Relaxed structures: Fm-3m Xe(110) on Ia-3 Gd2O3(110)

6 cells of Xe(110) on 2 of Gd2O3(110), with [1-1-1] along [001]; the film is strained by +1.1% and +1.1% in the plane and −0.2% along its normal. The learned potential PET-MAD placed the film on the substrate, for up to three pairs of terminations. DFT then relaxed up to 6 Å on each side of the interface, with the rest of the substrate held and the rest of the film rigid, and the same atoms of each slab alone.

The interface (Gd80O120Xe54), relaxed in r2SCAN+rVV10:
254
Lattice="6.1873 8.7502 0 -12.3746 8.7502 0 0 0 50.4" pbc="T T F"
O 0.876 4.303 6.512
O -2.218 13.053 6.512
O -8.52 11.083 6.578
O 0.761 11.083 6.578
O -2.565 5.975 6.743
Gd -8.03 8.959 6.711
Gd 1.25 8.959 6.711
O -5.659 14.725 6.743
O -6.801 7.079 6.791
O 2.48 7.079 6.791
Gd 1.564 2.264 6.886
Gd -4.621 6.597 6.901
Gd 4.66 6.597 6.901
Gd -1.53 11.014 6.886
Gd -1.237 4.229 7.048
Gd -4.33 12.979 7.048
O -0.645 2.017 7.083
O -10.089 8.773 7.112
O -0.808 8.773 7.112
O -3.738 10.767 7.083
Gd -7.53 5.41 8.205
Gd 1.751 5.41 8.205
O -3.969 7.934 8.419
O 5.312 7.934 8.419
O -5.194 5.288 8.482
Gd -1.749 7.345 8.495
O -7.052 9.601 8.494
O 2.229 9.601 8.494
O -8.288 14.038 8.482
Gd -4.843 16.096 8.495
Gd -7.906 11.785 8.587
Gd 1.375 11.785 8.587
O -2.598 3.417 8.717
O -0.466 5.474 8.73
O -5.691 12.168 8.717
O -3.559 14.224 8.73
Gd -1.718 1.28 8.818
O 2.132 3.162 8.786
Gd -4.812 10.03 8.818
O -0.961 11.912 8.786
O -10.02 8.64 10.13
O -0.739 8.64 10.13
O -7.184 6.539 10.21
O 2.097 6.539 10.21
Gd -4.848 6.729 10.255
Gd 4.433 6.729 10.255
O -0.471 2.337 10.388
O -3.565 11.087 10.388
Gd -1.538 4.38 10.469
O -2.618 6.421 10.529
Gd -7.742 8.751 10.481
Gd 1.539 8.751 10.481
Gd -4.632 13.13 10.469
O -5.712 15.171 10.529
Gd -10.624 10.786 10.695
Gd -1.343 10.786 10.695
O -8.28 10.966 10.704
O 1.001 10.966 10.704
O -5.444 8.827 10.787
O 3.837 8.827 10.787
O -2.605 3.268 12.14
Gd -10.634 7.519 12.069
Gd -1.353 7.519 12.069
O -5.699 12.018 12.14
O -0.489 5.318 12.235
O -5.177 5.64 12.153
O -3.582 14.069 12.235
O -8.271 14.39 12.153
Gd -1.353 1.368 12.307
Gd -7.54 5.743 12.307
Gd 1.741 5.743 12.307
Gd -4.447 10.118 12.307
O 2.083 3.5 12.378
O -1.01 12.25 12.378
Gd -4.835 3.418 12.544
O -8.425 7.937 12.46
O 0.856 7.937 12.46
O -11.519 9.571 12.473
O -2.238 9.571 12.473
Gd -7.928 12.169 12.544
O -5.331 8.743 13.882
O 3.95 8.743 13.882
Gd -1.741 4.512 13.963
O -2.355 6.801 13.976
Gd -4.835 13.262 13.963
O -5.448 15.552 13.976
O -8.542 10.623 14.107
O 0.739 10.623 14.107
Gd 1.547 2.188 14.201
Gd -4.641 6.563 14.201
Gd 4.641 6.563 14.201
Gd -1.547 10.938 14.201
O -0.739 2.502 14.295
O -3.833 11.252 14.295
O -6.926 6.324 14.426
O 2.355 6.324 14.426
Gd -7.54 8.613 14.439
Gd 1.741 8.613 14.439
O -3.95 4.383 14.52
O -7.043 13.133 14.52
Gd -1.353 0.957 15.858
O 2.238 3.554 15.929
O -0.856 5.189 15.942
Gd -4.447 9.707 15.858
O -0.856 12.304 15.929
O -3.95 13.939 15.942
O -11.365 9.626 16.024
O -2.084 9.626 16.024
Gd -1.741 7.382 16.096
Gd -7.928 11.757 16.096
Gd 1.353 11.757 16.096
Gd -4.835 16.132 16.096
O -4.104 7.485 16.249
O 5.177 7.485 16.249
O -8.792 7.807 16.167
O 0.489 7.807 16.167
Gd -7.928 5.606 16.333
Gd 1.353 5.606 16.333
O -6.676 9.857 16.262
O 2.605 9.857 16.262
O -3.833 4.3 17.671
O -6.926 13.05 17.671
O -1.01 2.14 17.765
Gd 1.353 2.325 17.752
O -4.104 10.891 17.765
Gd -1.741 11.075 17.752
O -6.676 6.7 17.896
O 2.605 6.7 17.896
Gd -1.547 4.375 17.99
Gd -7.734 8.75 17.99
Gd 1.547 8.75 17.99
Gd -4.641 13.125 17.99
O -8.792 10.8 18.084
O 0.489 10.8 18.084
Gd -4.447 6.426 18.228
O -2.084 6.61 18.215
Gd -7.54 15.176 18.228
O -5.177 15.36 18.215
O 0.739 4.45 18.309
O -2.355 13.201 18.309
Gd -4.432 3.163 19.643
Gd -7.528 11.909 19.643
O -8.811 7.632 19.7
O 0.474 7.633 19.703
O -11.369 9.998 19.732
O -2.085 9.998 19.726
O -6.67 9.689 19.806
O 2.612 9.691 19.804
Gd -1.358 1.377 19.873
Gd -7.522 5.736 19.872
Gd 1.755 5.731 19.875
O -4.098 7.884 19.944
O 5.182 7.882 19.945
Gd -4.45 10.125 19.871
O -5.32 5.211 20.043
O -8.418 13.954 20.04
O -2.217 3.592 20.07
Gd -1.766 7.792 20.088
O -5.31 12.339 20.065
Gd -4.863 16.541 20.089
O 0.893 4.316 21.482
Gd -7.931 8.847 21.521
Gd 1.359 8.848 21.521
O -8.578 11.13 21.493
O 0.721 11.137 21.5
O -2.199 13.079 21.485
O -2.372 6.277 21.731
O -5.459 15.017 21.724
O -6.96 6.849 21.846
Gd -10.846 10.899 21.82
Gd -1.555 10.905 21.811
Gd -4.694 6.6 21.875
Gd 4.585 6.583 21.87
O 2.324 6.848 21.851
O -0.779 1.934 22.015
O -3.858 10.682 22.009
Gd -1.371 4.246 22.14
O -10.146 8.716 22.144
O -0.855 8.729 22.129
Gd -4.463 12.992 22.119
Gd 1.753 5.188 23.348
Gd -1.341 13.949 23.341
O -5.248 5.104 23.352
O -6.995 9.548 23.419
O 2.284 9.57 23.425
O -8.347 13.854 23.374
Gd -1.754 7.359 23.515
O -3.869 8.014 23.535
O 5.394 8.001 23.502
Gd -7.968 11.727 23.529
Gd 1.318 11.73 23.539
Gd -4.862 16.089 23.518
O -2.602 3.313 23.723
O -0.386 5.678 23.727
O -5.724 12.062 23.651
O 2.124 3.009 23.802
Gd -4.951 9.964 23.756
Gd 4.333 9.96 23.762
O -0.96 11.766 23.786
O -3.488 14.416 23.776
Xe 2.496 7.374 26.129
Xe -11.759 9.523 26.376
Xe -3.566 11.647 26.409
Xe -2.065 5.839 26.629
Xe -5.95 4.556 26.783
Xe -7.79 10.517 26.767
Xe -6.783 14.238 28.316
Xe -2.768 2.227 28.459
Xe 1.389 4.069 28.546
Xe -8.994 6.811 28.457
Xe -0.621 9.468 28.473
Xe -4.869 8.204 28.644
Xe 2.486 7.491 30.721
Xe -11.993 9.004 30.686
Xe -3.759 11.894 30.663
Xe -5.853 4.546 30.843
Xe -1.73 6.004 30.791
Xe -7.899 10.466 30.818
Xe -2.73 2.403 32.881
Xe 1.395 3.861 32.881
Xe -8.918 6.778 32.881
Xe -4.793 8.236 32.881
Xe -0.668 9.695 32.881
Xe -6.855 14.07 32.881
Xe -5.824 4.59 35.04
Xe -1.699 6.049 35.04
Xe 2.426 7.507 35.04
Xe -12.011 8.965 35.04
Xe -7.886 10.424 35.04
Xe -3.762 11.882 35.04
Xe -2.73 2.403 37.2
Xe 1.395 3.861 37.2
Xe -8.918 6.778 37.2
Xe -4.793 8.236 37.2
Xe -0.668 9.695 37.2
Xe -6.855 14.07 37.2
Xe -5.816 4.586 39.403
Xe -1.691 6.044 39.403
Xe 2.434 7.502 39.403
Xe -12.004 8.961 39.403
Xe -7.879 10.419 39.403
Xe -3.754 11.878 39.403
Xe -2.702 2.385 41.587
Xe 1.423 3.844 41.587
Xe -8.889 6.76 41.587
Xe -4.764 8.219 41.587
Xe -0.639 9.677 41.587
Xe -6.826 14.052 41.587
Xe -5.776 4.586 43.824
Xe -1.651 6.044 43.824
Xe 2.474 7.502 43.824
Xe -11.963 8.961 43.824
Xe -7.838 10.419 43.824
Xe -3.714 11.878 43.824

The strained slab of Fm-3m Xe(110) alone (Xe54), relaxed in r2SCAN+rVV10:
54
Lattice="6.1873 8.7502 0 -12.3746 8.7502 0 0 0 30.72" pbc="T T F"
Xe -5.806 4.593 6.595
Xe -1.684 6.039 6.591
Xe 2.443 7.511 6.583
Xe -12.002 8.973 6.587
Xe -7.885 10.412 6.575
Xe -3.763 11.871 6.592
Xe -2.72 2.39 8.823
Xe 1.405 3.856 8.809
Xe -8.916 6.774 8.819
Xe -4.798 8.245 8.823
Xe -0.671 9.691 8.803
Xe -6.857 14.07 8.824
Xe -5.808 4.6 10.997
Xe -1.69 6.035 10.997
Xe 2.431 7.511 11.001
Xe -11.998 8.961 11.007
Xe -7.885 10.424 11.01
Xe -3.749 11.882 10.994
Xe -2.72 2.402 13.202
Xe 1.405 3.86 13.202
Xe -8.908 6.777 13.202
Xe -4.783 8.235 13.202
Xe -0.658 9.694 13.202
Xe -6.845 14.069 13.202
Xe -5.814 4.589 15.361
Xe -1.689 6.048 15.361
Xe 2.436 7.506 15.361
Xe -12.001 8.964 15.361
Xe -7.877 10.423 15.361
Xe -3.752 11.881 15.361
Xe -2.72 2.402 17.52
Xe 1.405 3.86 17.52
Xe -8.908 6.777 17.52
Xe -4.783 8.235 17.52
Xe -0.658 9.694 17.52
Xe -6.845 14.069 17.52
Xe -5.806 4.585 19.724
Xe -1.681 6.043 19.724
Xe 2.444 7.502 19.724
Xe -11.994 8.96 19.724
Xe -7.869 10.418 19.724
Xe -3.744 11.877 19.724
Xe -2.692 2.384 21.908
Xe 1.433 3.843 21.908
Xe -8.879 6.759 21.908
Xe -4.754 8.218 21.908
Xe -0.629 9.676 21.908
Xe -6.816 14.051 21.908
Xe -5.766 4.585 24.145
Xe -1.641 6.043 24.145
Xe 2.484 7.502 24.145
Xe -11.953 8.96 24.145
Xe -7.829 10.418 24.145
Xe -3.704 11.877 24.145

The interface (Gd80O120Xe54), relaxed in r2SCAN+rVV10:
254
Lattice="6.1873 8.7502 0 -12.3746 8.7502 0 0 0 50.4" pbc="T T F"
Gd 1.771 5.185 6.636
O -3.78 8.121 6.604
O 5.501 8.121 6.604
O -7.148 9.618 6.565
O 2.133 9.618 6.565
Gd -1.323 13.935 6.636
O -5.309 5.198 6.683
O -8.402 13.948 6.683
O -0.416 5.6 6.795
Gd -1.784 7.336 6.835
Gd -7.927 11.725 6.831
Gd 1.354 11.725 6.831
O -3.51 14.35 6.795
Gd -4.878 16.086 6.835
O 2.098 3.131 6.909
O -0.996 11.882 6.909
O -2.712 3.303 6.971
Gd -4.987 9.948 6.987
Gd 4.294 9.948 6.987
O -5.806 12.053 6.971
Gd -4.83 6.703 8.184
Gd 4.451 6.703 8.184
O -10.045 8.646 8.163
O -0.764 8.646 8.163
O -7.197 6.516 8.305
O 2.084 6.516 8.305
Gd -1.507 4.33 8.421
Gd -4.601 13.081 8.421
O -0.491 2.303 8.456
Gd -7.763 8.736 8.485
Gd 1.518 8.736 8.485
O -3.585 11.053 8.456
O -2.595 6.398 8.592
O -5.688 15.149 8.592
O -5.512 8.861 8.83
O 3.769 8.861 8.83
Gd -10.669 10.774 8.765
Gd -1.388 10.774 8.765
O -8.318 10.929 8.832
O 0.962 10.929 8.832
O -2.601 3.291 10.228
O -5.173 5.671 10.205
Gd -1.333 7.495 10.187
O -5.694 12.041 10.228
O -8.266 14.421 10.205
Gd -4.427 16.245 10.187
O -0.475 5.331 10.317
O -3.569 14.081 10.317
Gd -1.362 1.392 10.393
Gd -7.538 5.739 10.402
Gd 1.743 5.739 10.402
Gd -4.455 10.142 10.393
O 2.074 3.515 10.464
O -8.447 7.917 10.55
O 0.834 7.917 10.55
O -1.02 12.266 10.464
Gd -4.825 3.442 10.624
O -11.51 9.545 10.565
O -2.229 9.545 10.565
Gd -7.919 12.193 10.624
O -5.331 8.743 11.914
O 3.95 8.743 11.914
Gd -1.741 4.512 11.995
O -2.355 6.801 12.008
Gd -4.835 13.262 11.995
O -5.448 15.552 12.008
O -8.542 10.623 12.139
O 0.739 10.623 12.139
Gd 1.547 2.188 12.233
Gd -4.641 6.563 12.233
Gd 4.641 6.563 12.233
Gd -1.547 10.938 12.233
O -0.739 2.502 12.327
O -3.833 11.252 12.327
O -6.926 6.324 12.458
O 2.355 6.324 12.458
Gd -7.54 8.613 12.471
Gd 1.741 8.613 12.471
O -3.95 4.383 12.552
O -7.043 13.133 12.552
Gd -1.353 0.957 13.89
Gd -4.447 9.707 13.89
O 2.238 3.554 13.961
O -0.856 5.189 13.974
O -0.856 12.304 13.961
O -3.95 13.939 13.974
Gd -1.741 7.382 14.127
O -11.365 9.626 14.056
O -2.084 9.626 14.056
Gd -7.928 11.757 14.127
Gd 1.353 11.757 14.127
Gd -4.835 16.132 14.127
O -8.792 7.807 14.199
O 0.489 7.807 14.199
O -4.104 7.485 14.281
O 5.177 7.485 14.281
O -6.676 9.857 14.294
O 2.605 9.857 14.294
Gd -7.928 5.606 14.365
Gd 1.353 5.606 14.365
O -3.833 4.3 15.703
O -6.926 13.05 15.703
O -1.01 2.14 15.797
Gd 1.353 2.325 15.784
O -4.104 10.891 15.797
Gd -1.741 11.075 15.784
O -6.676 6.7 15.927
O 2.605 6.7 15.927
Gd -1.547 4.375 16.022
Gd -7.734 8.75 16.022
Gd 1.547 8.75 16.022
Gd -4.641 13.125 16.022
O -8.792 10.8 16.116
O 0.489 10.8 16.116
O -2.084 6.61 16.247
O -5.177 15.36 16.247
O 0.739 4.45 16.341
Gd -4.447 6.426 16.259
O -2.355 13.201 16.341
Gd -7.54 15.176 16.259
Gd -4.447 3.144 17.679
Gd -7.54 11.894 17.679
O -8.792 7.643 17.75
O 0.489 7.643 17.75
O -6.676 9.694 17.845
O 2.605 9.693 17.845
O -11.364 10.015 17.763
O -2.083 10.015 17.763
Gd -1.353 1.368 17.916
Gd -7.54 5.743 17.916
Gd 1.741 5.743 17.916
Gd -4.447 10.118 17.916
O -4.104 7.875 17.988
O 5.177 7.875 17.988
O -2.238 3.562 18.07
O -5.331 5.196 18.082
O -5.331 12.312 18.07
O -8.425 13.946 18.082
Gd -11.022 7.794 18.154
Gd -1.741 7.794 18.154
O 0.846 4.371 19.487
O -2.248 13.122 19.485
Gd -7.936 8.897 19.573
Gd 1.342 8.894 19.571
O -8.536 11.178 19.584
O 0.744 11.175 19.584
O -2.356 6.245 19.736
O -5.448 14.999 19.74
Gd -4.637 6.574 19.797
Gd 4.644 6.573 19.8
Gd -10.827 10.926 19.792
Gd -1.546 10.924 19.793
O -6.926 6.891 19.887
O 2.353 6.888 19.892
Gd -1.337 4.226 20.022
Gd -4.43 12.978 20.022
O -0.74 1.946 20.053
O -10.152 8.746 20.135
O -0.874 8.74 20.126
O -3.83 10.699 20.054
Gd -7.507 5.368 21.472
Gd 1.772 5.361 21.477
O -7.016 9.606 21.544
O 2.259 9.597 21.544
O -5.187 5.262 21.584
O -3.973 7.933 21.576
O 5.299 7.929 21.579
O -8.286 14.014 21.592
Gd -7.907 11.787 21.722
Gd 1.371 11.785 21.721
O 2.119 3.095 21.825
O -2.559 3.441 21.838
Gd -1.77 7.368 21.788
O -0.98 11.854 21.824
O -5.649 12.191 21.833
Gd -4.862 16.123 21.798
O -0.493 5.46 21.883
O -3.584 14.211 21.89
Gd -1.671 1.256 22.096
Gd -4.756 10.016 22.105
O -10.019 8.753 23.212
O -0.75 8.786 23.154
O -7.177 6.604 23.264
O 2.082 6.588 23.286
Gd -4.871 6.785 23.29
Gd 4.403 6.785 23.297
O -0.353 2.466 23.502
Gd -1.509 4.405 23.452
Gd -7.67 8.793 23.472
Gd 1.595 8.781 23.465
O -3.45 11.238 23.544
Gd -4.61 13.166 23.454
O -2.754 6.183 23.615
O -5.854 14.949 23.586
Gd -10.534 10.759 23.664
Gd -1.253 10.775 23.669
O -5.499 8.83 23.846
O -8.324 11.01 23.786
O 0.955 11.005 23.781
O 3.769 8.819 23.859
Xe -2.891 14.728 26.138
Xe -2.824 2.558 26.277
Xe -7.048 13.28 26.385
Xe 1.32 3.761 26.544
Xe -0.922 8.947 26.647
Xe -4.751 7.205 26.754
Xe -5.967 17.257 27.979
Xe -8.046 9.642 28.168
Xe 2.44 7.21 28.371
Xe -4.012 11.2 28.401
Xe 0.077 12.599 28.64
Xe -1.63 5.531 28.803
Xe -7.036 13.501 30.599
Xe -2.974 14.972 30.571
Xe 1.358 3.202 30.703
Xe 3.387 10.607 30.663
Xe -4.984 7.659 30.795
Xe -0.821 9.116 30.81
Xe -1.835 5.471 32.848
Xe 2.29 6.93 32.848
Xe -8.022 9.847 32.848
Xe -3.897 11.305 32.848
Xe 0.228 12.763 32.848
Xe -5.96 17.138 32.848
Xe 1.259 3.284 35.007
Xe -4.928 7.659 35.007
Xe -0.803 9.117 35.007
Xe 3.321 10.576 35.007
Xe -6.991 13.492 35.007
Xe -2.866 14.951 35.007
Xe -1.835 5.471 37.166
Xe 2.29 6.93 37.166
Xe -8.022 9.847 37.166
Xe -3.897 11.305 37.166
Xe 0.228 12.763 37.166
Xe -5.96 17.138 37.166
Xe 1.267 3.279 39.369
Xe -4.921 7.654 39.369
Xe -0.796 9.113 39.369
Xe 3.329 10.571 39.369
Xe -6.983 13.488 39.369
Xe -2.858 14.946 39.369
Xe -1.806 5.454 41.554
Xe 2.319 6.912 41.554
Xe -7.993 9.829 41.554
Xe -3.868 11.287 41.554
Xe 0.256 12.746 41.554
Xe -5.931 17.121 41.554
Xe 1.307 3.279 43.79
Xe -4.88 7.654 43.79
Xe -0.755 9.113 43.79
Xe 3.369 10.571 43.79
Xe -6.943 13.488 43.79
Xe -2.818 14.946 43.79
